Relaxed crystal structures

Nb2Au3 (I4/mmm), relaxed in r2SCAN:
{"group": "I4/mmm", "cell": {"a": 2.909, "c": 20.624}, "sites": [["Nb", "4e", 0, 0, 0.3998], ["Au", "2a", 0, 0, 0], ["Au", "4e", 0, 0, 0.1974]]}

Nb2Au3 (I4/mmm), relaxed in r2SCAN:
{"group": "I4/mmm", "cell": {"a": 3.525, "c": 14.309}, "sites": [["Nb", "4e", 0, 0, 0.4033], ["Au", "2a", 0, 0, 0], ["Au", "4e", 0, 0, 0.1986]]}

YNb2Ga4 (I4/mmm), relaxed in r2SCAN:
{"group": "I4/mmm", "cell": {"a": 6.722, "c": 5.562}, "sites": [["Y", "2a", 0, 0, 0], ["Nb", "4d", 0, 0.5, 0.25], ["Ga", "8h", 0.3053, 0.3053, 0]]}

Nb4W3 (R-3m), relaxed in r2SCAN:
{"group": "R-3m", "cell": {"a": 4.58, "c": 19.545}, "sites": [["Nb", "6c", 0, 0, 0.285], ["Nb", "6c", 0, 0, 0.4295], ["W", "3a", 0, 0, 0], ["W", "6c", 0, 0, 0.1425]]}
